Relaxed surfaces of Bi3RuO7 (C2221)

Miller indices refer to the conventional cell with roughly a = 7.9 Å, b = 10.8 Å, c = 7.6 Å. A slab's termination, or an adsorbate's site, needn't be the most stable one. Unless it was free, the lattice is the bulk crystal's, which may come from another functional.

A (131) slab (48 Bi, 112 O and 16 Ru atoms), relaxed in r2SCAN with the first 66 atoms held:
176
Lattice="10.8093 0 0 4.802 19.4354 0 0 0 26.274" pbc="T T F"
O 8.947 7.84 11.082
O 11.348 17.557 11.082
O 4.464 7.671 11.194
O 6.865 17.388 11.194
O 12.11 7.858 11.294
O 14.511 17.576 11.294
Bi 10.671 9.688 11.385
Bi 13.072 19.406 11.385
Bi 2.777 0.048 11.667
O 4.086 2.23 11.749
Bi 5.178 9.765 11.667
O 6.487 11.947 11.749
O 6.907 1.732 11.826
O 9.308 11.45 11.826
O 4.104 5.115 12.042
O 6.505 14.832 12.042
O 9.727 1.468 12.254
Ru 2.796 3.682 12.312
O 12.128 11.186 12.254
Ru 5.197 13.399 12.312
Bi 8.453 3.479 12.446
O 6.551 6.106 12.36
Bi 10.854 13.197 12.446
O 8.952 15.823 12.36
O 1.502 2.238 12.589
O 3.903 11.956 12.589
O 9.508 5.62 12.805
O 11.909 15.338 12.805
Bi 2.74 7.229 13.014
Bi 5.141 16.946 13.014
O 1.656 5.021 13.079
O 4.057 14.739 13.079
Bi 8.233 7.458 13.195
Bi 10.634 17.176 13.195
O 6.706 9.212 13.337
O 3.344 9.448 13.276
O 9.107 18.93 13.337
O 5.745 19.165 13.276
O 10.067 9.063 13.53
O 12.468 18.781 13.53
Bi 5.36 1.622 13.676
Bi 7.761 11.34 13.676
Ru 11.017 1.42 13.81
Ru 13.418 11.137 13.81
O 3.743 3.337 14.065
O 6.144 13.055 14.065
O 10.07 3.168 14.177
O 12.471 12.886 14.177
O 6.907 3.356 14.276
O 9.308 13.073 14.276
Bi 5.467 5.186 14.368
Bi 7.868 14.903 14.368
Bi 10.784 5.263 14.65
Bi 13.185 14.98 14.65
O 12.092 7.445 14.732
O 14.493 17.162 14.732
O 4.104 6.948 14.809
O 6.505 16.665 14.809
O 9.709 0.612 15.025
O 12.11 10.33 15.025
O 6.924 6.683 15.237
O 9.325 16.401 15.237
O 1.347 1.603 15.343
Ru 10.803 8.897 15.295
O 3.748 11.321 15.343
Ru 13.204 18.614 15.295
O 8.564 0.162 6.429
O 10.965 9.88 6.429
Bi 5.657 7.019 7.472
Bi 8.058 16.736 7.472
O 4.17 8.389 7.609
O 6.571 18.106 7.609
O 7.117 8.524 7.662
O 9.518 18.241 7.662
Bi 2.376 1.093 7.761
Bi 4.777 10.81 7.761
Ru 8.168 0.752 7.957
O 7.429 2.378 8.048
Ru 10.569 10.47 7.957
O 9.83 12.096 8.048
O 0.969 2.771 8.111
O 3.37 12.489 8.111
Bi 2.551 4.488 8.444
Bi 4.952 14.205 8.444
O 3.778 2.463 8.581
O 6.179 12.181 8.581
Bi 7.873 4.72 8.764
Bi 10.274 14.438 8.764
O 12.182 6.273 8.912
O 9.139 6.627 8.851
O 14.583 15.991 8.912
O 11.54 16.345 8.851
O 9.339 9.651 9.109
O 11.74 19.369 9.109
O 9.492 0.697 9.209
O 4.167 5.986 9.195
O 11.893 10.415 9.209
O 6.568 15.704 9.195
Ru 8.022 8.208 9.344
Ru 10.424 17.926 9.344
Bi 2.822 7.877 9.418
Bi 5.223 17.594 9.418
O 6.612 6.792 9.503
O 9.013 16.51 9.503
O 1.615 0.613 9.669
O 4.016 10.331 9.669
Bi 5.429 1.967 9.996
Bi 7.83 11.685 9.996
Bi 11.106 2.356 10.147
O 9.301 4.018 10.09
Bi 13.507 12.073 10.147
O 11.702 13.735 10.09
O 6.299 4.317 10.244
O 6.921 9.629 10.199
O 8.7 14.035 10.244
O 9.322 19.347 10.199
O 1.987 3.904 10.465
O 4.388 13.622 10.465
Bi 10.561 6.186 10.563
Bi 12.962 15.904 10.563
Ru 5.388 5.949 10.853
Ru 7.789 15.667 10.853
O 9.501 7.44 15.448
O 11.902 17.157 15.448
Bi 5.535 8.415 15.608
Bi 7.936 18.133 15.608
O 7.189 0.593 15.968
O 4.488 1.252 16.015
Bi 8.519 2.7 16.024
O 9.59 10.31 15.968
O 6.889 10.97 16.015
Bi 10.92 12.418 16.024
O 8.934 4.921 16.067
O 11.335 14.639 16.067
O 4.901 4.559 16.499
O 7.302 14.276 16.499
Bi 3.051 2.806 16.57
Bi 5.452 12.524 16.57
Ru 8.346 6.589 16.726
Ru 10.747 16.307 16.726
O 11.903 5.056 16.753
O 14.304 14.773 16.753
O 11.487 8.585 17.034
O 13.888 18.303 17.034
Bi 2.192 6.978 17.115
Bi 4.593 16.696 17.115
Bi 0.397 0.81 17.181
Bi 2.798 10.528 17.181
O 7.409 8.293 17.354
O 9.81 18.011 17.354
O 10.165 2.567 17.475
O 12.566 12.284 17.475
Bi 5.796 0.769 17.584
O 4.678 7.727 17.573
Bi 8.197 10.487 17.584
O 7.079 17.444 17.573
O 7.028 2.957 17.821
O 9.429 12.675 17.821
O 7.042 5.778 17.917
O 9.443 15.495 17.917
O 2.161 1.492 17.986
O 4.562 11.21 17.986
Ru 5.707 4.202 18.074
O 9.574 6.599 18.116
Ru 8.108 13.92 18.074
O 11.975 16.317 18.116
O 4.515 2.769 18.295
O 6.916 12.486 18.295
Bi 10.884 4.995 18.627
Bi 13.285 14.713 18.627
O 12.377 6.371 19.043
Bi 6.093 7.338 18.988
O 14.778 16.089 19.043
Bi 8.493 17.055 18.988
O 5.201 5.216 19.436
O 7.602 14.934 19.436

A (001) slab (24 Bi, 56 O and 8 Ru atoms), relaxed in r2SCAN with the first 40 atoms held:
88
Lattice="7.7841 0 0 0 10.7334 0 0 0 27.94" pbc="T T F"
O 0 1.482 11.043
O 3.892 3.909 11.043
O 0 4.801 11.043
O 3.892 6.848 11.043
O 0 9.276 11.043
O 3.892 10.167 11.043
Bi 1.832 2.822 11.107
Bi 5.724 8.189 11.107
O 5.203 1.379 12.627
O 1.311 6.746 12.627
O 2.348 1.271 12.672
O 6.24 6.638 12.672
Bi 0.341 0 12.918
Ru 3.901 0 12.918
Ru 0.009 5.367 12.918
Bi 4.233 5.367 12.918
O 1.311 3.988 13.21
O 6.24 4.096 13.165
O 5.203 9.354 13.21
O 2.348 9.462 13.165
Bi 5.724 2.544 14.73
Bi 1.832 7.911 14.73
O 3.892 0.566 14.793
O 0 1.458 14.793
O 3.892 3.885 14.793
O 0 5.933 14.793
O 3.892 6.824 14.793
O 0 9.252 14.793
Bi 2.06 2.544 14.857
Bi 5.952 7.911 14.857
O 6.473 3.988 16.377
O 1.544 4.096 16.422
O 2.581 9.354 16.377
O 5.436 9.462 16.422
Ru 3.883 0 16.668
Bi 7.443 0 16.668
Bi 3.551 5.367 16.668
Ru 7.775 5.367 16.668
O 5.436 1.271 16.915
O 1.544 6.638 16.915
O 3.865 0.623 7.319
O 7.757 5.99 7.319
Bi 5.739 2.479 7.394
Bi 1.847 7.845 7.394
Bi 2.101 2.325 7.452
Bi 5.993 7.691 7.452
O 0.002 1.546 7.642
O 3.894 6.913 7.642
O 3.9 3.604 7.69
O 0.008 8.97 7.69
O 6.406 4.002 8.836
O 1.483 4.084 8.822
O 2.514 9.369 8.836
O 5.375 9.451 8.822
Ru 0 5.341 9.065
Bi 3.615 5.285 9.115
Ru 3.892 10.707 9.065
Bi 7.507 10.651 9.115
O 5.388 1.356 9.273
O 1.496 6.722 9.273
O 2.461 1.368 9.359
O 6.354 6.735 9.359
Bi 5.972 2.821 11.009
Bi 2.08 8.188 11.009
O 2.62 1.377 17.015
O 6.512 6.744 17.015
O 7.757 4.664 18.496
O 3.865 10.031 18.496
Bi 5.88 2.757 18.704
Bi 1.988 8.124 18.704
O 0.002 1.505 18.839
Bi 1.836 2.852 18.829
O 3.902 4.109 18.81
O 3.894 6.871 18.84
Bi 5.728 8.219 18.829
O 0.009 9.475 18.81
O 5.044 1.353 20.126
O 1.152 6.72 20.127
O 2.304 1.257 20.23
Ru 7.727 5.305 20.221
O 6.196 6.623 20.23
Ru 3.835 10.672 20.221
Bi 0.448 0.057 20.467
Bi 4.341 5.423 20.467
O 6.17 4.123 20.573
O 2.278 9.49 20.573
O 1.219 4.056 20.681
O 5.111 9.422 20.681

A (111) slab (36 Bi, 84 O and 12 Ru atoms, net moment 1.8 μB), relaxed in r2SCAN with the first 52 atoms held:
132
Lattice="10.8093 0 0 5.2038 12.0156 0 0 0 28.9337" pbc="T T F"
Ru 8.214 3.577 11.509
Ru 5.411 9.585 11.509
O 8.949 1.845 11.884
O 6.147 7.853 11.884
O 1.502 1.671 12.055
O 9.508 7.679 12.055
O 4.864 1.638 12.296
O 12.87 7.646 12.296
O 9.354 4.497 12.749
O 6.551 10.505 12.749
Bi 3.029 0.078 12.802
Bi 5.543 5.797 12.759
Bi 11.036 6.086 12.802
Bi 13.55 11.805 12.759
O 6.907 3.479 12.964
O 14.913 9.487 12.964
O 12.311 4.297 13.376
O 9.508 10.304 13.376
Ru 5.599 2.369 13.91
O 4.459 3.913 13.911
Ru 13.606 8.377 13.91
O 12.466 9.92 13.911
O 6.889 0.829 14.143
Bi 11.256 2.26 14.127
O 4.086 6.837 14.143
Bi 8.453 8.268 14.127
O 9.709 0.436 14.456
O 6.907 6.444 14.456
O 4.305 1.254 14.868
Bi 8.27 4.695 14.948
O 12.311 7.261 14.868
Bi 5.467 10.703 14.948
O 1.721 0.419 14.959
O 9.727 6.427 14.959
Bi 2.777 4.902 15.155
Bi 10.784 10.91 15.155
O 6.546 2.94 15.603
O 14.553 8.948 15.603
O 2.063 2.849 15.784
O 9.709 3.062 15.777
O 10.07 8.857 15.784
O 6.907 9.069 15.777
Bi 8.163 1.259 16.117
Bi 5.36 7.267 16.117
Ru 3.01 1.15 16.334
Ru 11.017 7.157 16.334
O 11.752 5.425 16.709
O 8.949 11.433 16.709
O 4.305 5.251 16.879
O 12.311 11.259 16.879
O 7.666 5.218 17.12
O 4.864 11.226 17.12
O 7.342 10.218 7.52
O 14.647 10.2 7.465
O 10.241 4.038 7.622
Bi 2.591 1.801 7.995
Bi 10.557 8.019 7.96
O 3.88 6.967 8.106
Bi 5.28 8.819 8.106
O 3.979 0.061 8.318
O 6.886 0.756 8.258
Bi 8.103 2.553 8.251
O 12.024 6.042 8.322
O 9.492 1.029 8.594
Bi 5.036 5.259 8.603
O 6.568 6.622 8.701
Bi 13.571 11.13 8.982
Ru 10.871 4.826 9.053
O 9.71 6.444 9.145
Ru 8.019 10.772 9.075
O 1.627 0.399 9.243
O 12.029 8.835 9.165
O 9.322 9.287 9.234
O 12.139 3.265 9.307
O 3.868 2.702 9.373
Bi 5.475 1.067 10.036
O 9.439 3.691 10.014
Bi 13.422 7.252 9.958
O 6.638 9.682 10.013
O 7.02 2.792 10.118
O 4.198 8.822 10.094
Bi 10.758 1.359 10.42
Bi 7.874 7.227 10.353
O 4.135 5.44 10.522
O 11.696 5.236 10.842
O 8.963 11.26 10.883
O 15.324 11.335 10.992
Bi 2.616 3.66 11.145
O 7.347 5.333 11.202
O 11.915 11.524 11.182
Bi 10.545 9.739 11.339
Bi 8.284 9.443 17.543
Bi 11.135 3.367 17.588
Bi 5.822 3.703 17.575
Bi 13.829 9.672 17.58
O 4.156 2.036 17.659
O 12.11 8.069 17.685
O 1.738 1.087 17.829
O 9.75 7.044 17.855
O 4.279 7.851 18.192
O 7.307 2.061 18.368
Ru 8.396 5.936 18.749
O 7.249 7.474 18.68
O 6.629 10.11 18.697
Ru 5.659 11.837 18.755
O 10.16 1.521 18.864
Bi 3.131 6.028 18.876
O 9.584 4.311 19.01
Bi 11.026 11.941 19.067
O 12.268 4.098 19.475
Bi 2.998 2.085 19.611
O 4.438 4.113 19.592
Bi 10.866 8.173 19.6
O 9.464 10.374 19.643
O 7.103 4.896 19.847
O 12.447 10.045 19.821
O 15.214 10.723 19.842
Bi 8.562 2.301 19.978
Bi 5.885 8.529 20.052
O 1.626 0.238 20.338
O 9.396 6.516 20.351
O 7.562 0.372 20.55
O 4.589 0.989 20.469
O 12.156 6.68 20.461
O 4.564 6.364 20.604
Bi 10.913 5.001 20.821
Ru 5.591 4.846 20.894
Ru 13.735 10.816 20.958
Bi 8.317 11.017 21.33
O 7.373 9.198 21.394
O 5.56 4.225 22.444
O 13.871 10.428 22.574

A (111) slab (36 Bi, 84 O and 12 Ru atoms, net moment 0.1 μB), relaxed in r2SCAN with the first 52 atoms held:
132
Lattice="10.8093 0 0 5.2038 12.0156 0 0 0 28.9337" pbc="T T F"
Ru 8.214 3.577 11.509
Ru 5.411 9.585 11.509
O 8.949 1.845 11.884
O 6.147 7.853 11.884
O 1.502 1.671 12.055
O 9.508 7.679 12.055
O 4.864 1.638 12.296
O 12.87 7.646 12.296
O 9.354 4.497 12.749
O 6.551 10.505 12.749
Bi 3.029 0.078 12.802
Bi 5.543 5.797 12.759
Bi 11.036 6.086 12.802
Bi 13.55 11.805 12.759
O 6.907 3.479 12.964
O 14.913 9.487 12.964
O 12.311 4.297 13.376
O 9.508 10.304 13.376
Ru 5.599 2.369 13.91
O 4.459 3.913 13.911
Ru 13.606 8.377 13.91
O 12.466 9.92 13.911
O 6.889 0.829 14.143
Bi 11.256 2.26 14.127
O 4.086 6.837 14.143
Bi 8.453 8.268 14.127
O 9.709 0.436 14.456
O 6.907 6.444 14.456
O 4.305 1.254 14.868
Bi 8.27 4.695 14.948
O 12.311 7.261 14.868
Bi 5.467 10.703 14.948
O 1.721 0.419 14.959
O 9.727 6.427 14.959
Bi 2.777 4.902 15.155
Bi 10.784 10.91 15.155
O 6.546 2.94 15.603
O 14.553 8.948 15.603
O 2.063 2.849 15.784
O 9.709 3.062 15.777
O 10.07 8.857 15.784
O 6.907 9.069 15.777
Bi 8.163 1.259 16.117
Bi 5.36 7.267 16.117
Ru 3.01 1.15 16.334
Ru 11.017 7.157 16.334
O 11.752 5.425 16.709
O 8.949 11.433 16.709
O 4.305 5.251 16.879
O 12.311 11.259 16.879
O 7.666 5.218 17.12
O 4.864 11.226 17.12
O 14.578 10.138 7.451
O 7.372 10.19 7.543
O 10.189 4.105 7.565
Bi 2.572 1.856 8.016
Bi 10.583 7.925 7.958
O 3.896 6.968 8.09
Bi 5.232 8.788 8.13
Bi 8.145 2.576 8.245
O 6.877 0.764 8.278
O 11.999 6.082 8.307
O 3.987 0.032 8.351
O 9.492 1.009 8.575
Bi 5.052 5.258 8.614
O 6.558 6.655 8.706
Bi 13.55 11.127 8.972
Ru 10.842 4.8 9.069
Ru 8.038 10.77 9.065
O 1.643 0.396 9.222
O 9.666 6.425 9.18
O 11.981 8.826 9.208
O 9.314 9.273 9.239
O 12.136 3.269 9.304
O 3.894 2.699 9.366
Bi 5.497 1.085 10.04
O 9.429 3.667 9.996
Bi 13.379 7.222 9.962
O 6.669 9.704 10.028
O 7.008 2.783 10.118
O 4.218 8.833 10.096
Bi 10.761 1.334 10.423
Bi 7.88 7.239 10.352
O 4.147 5.421 10.526
O 11.784 5.291 10.863
O 8.927 11.237 10.87
O 15.317 11.332 11.006
Bi 2.605 3.693 11.181
O 7.352 5.333 11.188
O 11.898 11.541 11.161
Bi 10.538 9.718 11.303
Bi 8.283 9.433 17.545
Bi 11.138 3.373 17.586
Bi 5.824 3.703 17.577
Bi 13.824 9.67 17.58
O 4.153 2.038 17.66
O 12.113 8.071 17.686
O 1.743 1.075 17.833
O 9.748 7.058 17.854
O 4.279 7.853 18.191
O 7.314 2.059 18.361
O 7.247 7.484 18.681
O 6.627 10.118 18.698
Ru 8.395 5.929 18.75
Ru 5.664 11.839 18.752
O 10.164 1.512 18.864
Bi 3.139 6.027 18.878
O 9.591 4.299 19.004
Bi 11.022 11.938 19.065
O 12.273 4.096 19.467
Bi 3.003 2.087 19.615
O 4.436 4.11 19.599
Bi 10.864 8.166 19.601
O 9.466 10.371 19.643
O 7.112 4.865 19.843
O 12.45 10.048 19.814
O 15.207 10.745 19.842
Bi 8.563 2.306 19.974
Bi 5.883 8.523 20.05
O 1.625 0.236 20.34
O 9.398 6.505 20.349
O 4.591 0.989 20.471
O 12.157 6.673 20.46
O 7.551 0.375 20.551
O 4.589 6.37 20.594
Bi 10.918 4.994 20.818
Ru 5.601 4.841 20.897
Ru 13.73 10.824 20.956
Bi 8.316 11.009 21.329
O 7.381 9.186 21.389
O 5.577 4.235 22.453
O 13.856 10.428 22.571

A (110) slab (48 Bi, 112 O and 16 Ru atoms, net moment 5.2 μB), relaxed in r2SCAN with the first 68 atoms held:
176
Lattice="13.2589 0 0 0 14.9999 0 0 0 27.0629" pbc="T T F"
Ru 2.28 0 11.528
Ru 8.909 0 11.528
Bi 5.779 1.812 11.546
Bi 12.409 1.812 11.546
Ru 2.29 3.75 11.543
Ru 8.92 3.75 11.543
Bi 5.42 5.562 11.525
Bi 12.05 5.562 11.525
Ru 2.28 7.5 11.528
Ru 8.909 7.5 11.528
Bi 5.779 9.312 11.546
Bi 12.409 9.312 11.546
Ru 2.29 11.25 11.543
Ru 8.92 11.25 11.543
Bi 5.42 13.061 11.525
Bi 12.05 13.061 11.525
O 4.171 3.458 11.787
O 10.8 3.458 11.787
O 4.171 10.958 11.787
O 10.8 10.958 11.787
O 1.827 1.875 11.868
O 8.456 1.875 11.868
O 1.827 9.375 11.868
O 8.456 9.375 11.868
O 4.22 0.247 12.039
O 10.85 0.247 12.039
O 4.22 7.747 12.039
O 10.85 7.747 12.039
O 1.938 4.042 13.406
O 8.568 4.042 13.406
O 1.938 11.542 13.406
O 8.568 11.542 13.406
O 2.162 7.253 13.531
O 8.792 7.253 13.531
O 2.162 14.753 13.531
O 8.792 14.753 13.531
O 5.769 1.875 13.816
O 12.399 1.875 13.816
O 5.75 5.625 13.83
O 12.379 5.625 13.83
O 5.769 9.375 13.816
O 12.399 9.375 13.816
O 5.75 13.125 13.83
O 12.379 13.125 13.83
Bi 4.37 0 14.41
Bi 10.999 0 14.41
Bi 4.37 7.5 14.41
Bi 10.999 7.5 14.41
Bi 1.301 1.938 14.512
Bi 7.93 1.938 14.512
Bi 1.301 9.438 14.512
Bi 7.93 9.438 14.512
Bi 1.21 5.688 14.86
Bi 7.839 5.688 14.86
Bi 1.21 13.188 14.86
Bi 7.839 13.188 14.86
Bi 4.77 3.75 14.962
Bi 11.4 3.75 14.962
Bi 4.77 11.25 14.962
Bi 11.4 11.25 14.962
O 3.39 1.875 15.542
O 10.019 1.875 15.542
O 3.39 9.375 15.542
O 10.019 9.375 15.542
O 3.371 5.625 15.556
O 10 5.625 15.556
O 3.371 13.125 15.556
O 10 13.125 15.556
O 4.096 7.373 7.282
O 4.096 14.873 7.282
O 1.115 1.435 7.779
O 7.71 2.128 7.789
O 1.115 8.935 7.779
O 7.71 9.628 7.789
O 7.721 5.406 7.917
O 7.721 12.906 7.917
Bi 6.175 0.013 8.021
O 1.104 5.826 8.038
Bi 6.175 7.513 8.021
O 1.104 13.325 8.038
Bi 3.206 1.774 8.179
Bi 3.206 9.274 8.179
Bi 9.794 1.917 8.318
Bi 9.794 9.417 8.318
Bi 13.117 7.447 8.534
Bi 13.117 14.947 8.534
Bi 6.611 3.756 8.611
Bi 3.217 5.802 8.625
Bi 6.611 11.255 8.611
Bi 3.217 13.302 8.625
Bi 9.702 5.65 8.741
Bi 9.702 13.15 8.741
Bi 0.182 3.733 8.76
Bi 0.182 11.233 8.76
O 5.316 1.535 9.277
O 11.906 2.091 9.346
O 11.884 5.215 9.295
O 5.405 6.032 9.344
O 5.316 9.035 9.277
O 11.906 9.591 9.346
O 11.884 12.715 9.295
O 5.405 13.532 9.344
O 9.229 3.561 9.499
O 9.229 11.061 9.499
O 2.747 0.203 9.604
O 9.301 0.275 9.564
O 2.388 3.377 9.606
O 2.747 7.703 9.604
O 9.301 7.775 9.564
O 2.388 10.877 9.606
O 0.365 7.25 10.789
O 0.365 14.75 10.789
O 7.005 3.985 10.858
O 7.005 11.485 10.858
O 0.353 4.007 11.018
O 9.397 5.633 10.985
O 0.353 11.507 11.018
O 9.397 13.133 10.985
O 2.777 5.618 11.078
O 2.777 13.118 11.078
O 7.054 7.207 11.321
O 7.054 14.707 11.321
O 7.04 0.23 15.744
O 0.33 0.27 15.714
O 0.294 3.514 15.717
O 6.941 3.549 15.697
O 7.04 7.73 15.744
O 0.33 7.77 15.714
O 0.294 11.014 15.717
O 6.941 11.049 15.697
O 4.84 7.339 17.122
O 4.84 14.839 17.122
O 11.517 3.933 17.161
O 4.908 4.02 17.157
O 11.517 11.433 17.161
O 4.908 11.52 17.157
O 7.568 5.627 17.293
O 0.721 5.689 17.345
O 7.568 13.127 17.293
O 0.721 13.189 17.345
Ru 0.227 0.095 17.541
O 11.582 7.288 17.468
Ru 0.227 7.595 17.541
O 11.582 14.788 17.468
Ru 6.882 0.039 17.668
Bi 3.804 1.768 17.714
Bi 10.322 1.826 17.743
O 6.295 1.888 17.741
O 8.762 3.444 17.722
O 2.072 3.551 17.732
Ru 6.887 3.75 17.744
Bi 9.901 5.61 17.742
Bi 3.411 5.714 17.714
Ru 6.882 7.539 17.668
Bi 3.804 9.268 17.714
Bi 10.322 9.326 17.743
O 6.295 9.388 17.741
O 8.762 10.944 17.722
O 2.072 11.051 17.732
Ru 6.887 11.25 17.744
Bi 9.901 13.11 17.742
Bi 3.411 13.214 17.714
O 2.157 0.235 17.806
O 8.796 0.269 17.821
Ru 0.258 3.788 17.784
O 2.157 7.735 17.806
O 8.796 7.769 17.821
Ru 0.258 11.288 17.784
O 13.156 1.855 18.041
O 13.156 9.355 18.041
O 6.366 7.074 19.209
O 6.366 14.574 19.209
O 6.434 4.155 19.315
O 12.965 4.186 19.348
O 6.434 11.655 19.315
O 12.965 11.686 19.348

A (121) slab (36 Bi, 84 O and 12 Ru atoms), relaxed in r2SCAN with the first 53 atoms held:
132
Lattice="10.8093 0 0 -0.4018 15.2278 0 0 0 27.5385" pbc="T T F"
Bi 5.832 0.002 11.345
O 6.907 5.72 11.306
Bi -0.026 7.663 11.298
O 6.706 13.35 11.323
O 7.666 1.641 11.359
Bi 5.65 11.18 11.39
O 6.924 9.171 11.595
O 9.663 12.817 11.708
O 9.508 9.991 11.773
O 9.709 3.176 12.577
O 1.347 4.21 12.695
O 9.691 0.289 12.855
O 8.949 7.666 12.938
Bi 2.664 13.23 12.94
O 1.502 7.447 13.044
Bi 2.557 9.601 12.96
O 0.941 11.358 13.005
O 1.301 15.044 13.028
Ru 8.402 1.823 13.122
Bi 8.346 5.439 13.116
Ru 8.214 9.428 13.131
O 7.267 11.214 13.148
O 4.305 3.821 13.226
Bi 3.029 5.7 13.249
O 4.104 11.418 13.209
Bi 7.981 13.361 13.202
Bi 3.249 1.651 13.294
O 4.864 7.339 13.263
O 4.122 14.869 13.499
O 7.262 3.287 13.612
O 7.107 0.462 13.677
O 6.907 8.874 14.48
O 9.354 9.908 14.598
Bi 0.263 3.701 14.844
O 6.889 5.987 14.758
O 6.147 13.365 14.841
Bi 0.156 0.071 14.863
O 9.349 1.829 14.909
O 9.709 5.515 14.931
O 9.508 13.146 14.948
Ru 5.599 7.522 15.026
Bi 5.543 11.138 15.02
Ru 5.411 15.126 15.035
O 4.866 1.685 15.052
O 1.703 1.888 15.113
Bi 5.58 3.832 15.105
O 1.502 9.519 15.129
Bi 0.447 7.349 15.197
Bi 0.227 11.398 15.152
O 2.061 13.038 15.166
O 1.721 5.339 15.402
O 4.459 8.985 15.515
O 4.305 6.16 15.58
Bi 10.471 7.76 7.247
O 9.107 9.521 7.336
Bi -0.259 11.249 7.357
O 8.94 12.731 7.413
O 9.765 5.235 7.51
O 1.852 5.728 7.75
Bi 10.326 14.634 7.667
Bi 0.583 4.032 7.83
O 1.055 9.214 7.786
O 0.875 13.119 8.212
O 3.292 11.888 8.706
O 4.047 7.129 8.845
Bi 7.287 13.279 8.777
O 2.848 14.877 8.847
O 0.757 0.809 9.001
O 4.104 4.287 9.082
Bi 8.042 1.726 9.231
O 9.772 7.505 9.196
O 6.438 0.36 9.286
O 7.029 3.59 9.284
Bi 2.695 9.095 9.272
Bi 8.587 5.285 9.389
Ru 2.946 5.76 9.361
O 10.053 10.984 9.44
O 8.934 14.583 9.35
Bi 2.623 1.889 9.519
Bi 8.395 9.588 9.463
O 7.072 11.272 9.494
Ru 2.545 13.251 9.462
O 9.885 3.478 9.648
O 1.521 4.247 9.863
O 1.796 7.281 10.056
O 1.347 12.856 10.84
Bi 5.435 3.973 10.865
O 3.878 13.476 10.858
O 1.34 9.864 10.965
O 4.002 1.559 11.11
O 1.172 2.019 11.238
O 3.864 5.753 11.154
Bi 5.434 7.54 11.161
O 4.043 9.287 11.187
Bi -0.164 14.986 11.213
Ru 0.227 3.731 11.273
O 10.106 5.505 11.255
Ru 0 11.35 11.263
O 7 0.343 16.419
O 4.126 14.599 16.39
Bi 8.188 9.292 16.469
O 7.315 3.694 16.624
O 3.628 3.808 16.596
O 7.155 11.093 16.59
O 4.048 11.773 16.608
Bi 8.104 5.736 16.669
O 6.586 7.56 16.707
Bi 3.174 1.608 16.842
Ru 2.883 13.227 16.804
O 10.033 0.04 17.025
Bi 8.474 1.851 17.022
O 10.242 3.578 16.989
Ru 3.018 5.546 16.973
O 1.98 7.363 16.958
Bi 2.765 9.568 16.989
Bi 8.464 13.045 17.001
O 9.994 7.155 17.256
O 9.628 11 17.303
O 1.673 14.8 17.32
O 1.622 11.743 17.45
O 1.492 5.049 18.125
O 3.908 6.195 18.27
O 0.925 9.39 18.281
O 1.719 2.226 18.481
O 10.119 13.109 18.457
Ru 0.32 3.436 18.591
Ru 0.178 11.247 18.569
Bi 0.654 7.139 18.702
Bi 0.075 15.16 18.739
O 10.035 1.956 19.006
O 10.604 4.459 19.864
O 0.028 11.186 20.25

A (100) slab (24 Bi, 56 O and 8 Ru atoms), relaxed in r2SCAN with the first 40 atoms held:
88
Lattice="7.5 0 0 0 10.7334 0 0 0 30.0282" pbc="T T F"
Bi 5.562 2.822 11.643
Bi 1.938 7.911 11.643
Bi 1.812 2.544 11.871
Bi 5.688 8.189 11.871
O 3.997 1.271 12.159
O 3.503 9.462 12.159
O 7.208 1.379 12.392
O 0.292 9.354 12.392
Bi 0 5.367 13.362
Ru 0 0 13.694
Ru 3.75 0 13.712
O 1.875 0.566 13.703
O 1.875 3.885 13.703
O 5.625 3.909 13.703
O 1.875 6.824 13.703
O 5.625 6.848 13.703
O 5.625 10.167 13.703
Bi 3.75 5.367 14.044
O 4.042 1.379 15.014
O 3.458 9.354 15.014
O 7.253 1.271 15.247
O 0.247 9.462 15.247
Bi 1.938 2.544 15.535
Bi 5.562 8.189 15.535
Bi 5.688 2.822 15.763
Bi 1.812 7.911 15.763
O 3.503 4.096 16.051
O 3.997 6.638 16.051
O 0.292 3.988 16.284
O 7.208 6.746 16.284
Bi 0 0 17.254
O 1.875 1.458 17.595
O 5.625 1.482 17.595
O 5.625 4.801 17.595
Ru 0 5.367 17.586
Ru 3.75 5.367 17.604
O 1.875 5.933 17.595
O 1.875 9.252 17.595
O 5.625 9.276 17.595
Bi 3.75 0 17.936
O 0.17 9.065 7.549
O 7.262 1.192 7.58
Bi 5.696 7.929 7.693
O 3.896 1.172 7.781
Bi 1.994 2.593 7.833
Bi 5.62 2.546 7.91
Bi 1.748 7.542 8.012
O 7.217 6.676 8.522
O 3.479 3.953 8.565
O 4.093 6.702 8.565
O 0.287 3.887 8.661
Bi 0.017 10.532 9.16
O 5.5 9.282 9.286
O 2.136 9.011 9.445
O 1.868 1.51 9.633
Bi 3.776 0.129 9.8
O 5.641 1.567 9.78
O 1.851 5.982 9.755
O 5.619 4.757 9.921
Ru 3.778 5.338 9.905
Ru 7.473 5.264 9.884
O 3.44 4.029 11.301
O 4.002 6.685 11.32
O 0.251 4.083 11.412
O 7.231 6.596 11.388
O 4.042 6.786 18.837
O 3.469 3.967 18.866
O 7.305 6.623 19.136
O 0.263 4.141 19.214
Bi 5.521 3.077 19.429
Bi 1.942 7.693 19.37
Bi 1.849 2.555 19.84
Bi 5.619 8.029 19.878
O 3.547 9.297 20.08
O 4.014 1.503 20.222
O 7.254 1.551 20.178
O 0.33 8.931 20.61
Ru 0.026 10.669 20.957
O 1.86 0.386 21.087
O 2.187 6.335 21.118
O 5.684 10.32 21.136
Bi 0.287 5.236 21.224
O 5.303 4.215 21.256
Ru 3.782 10.72 21.282
O 1.695 3.729 21.629
O 5.129 7.015 21.675
Bi 3.894 5.456 22.195
O 3.732 10.666 22.963
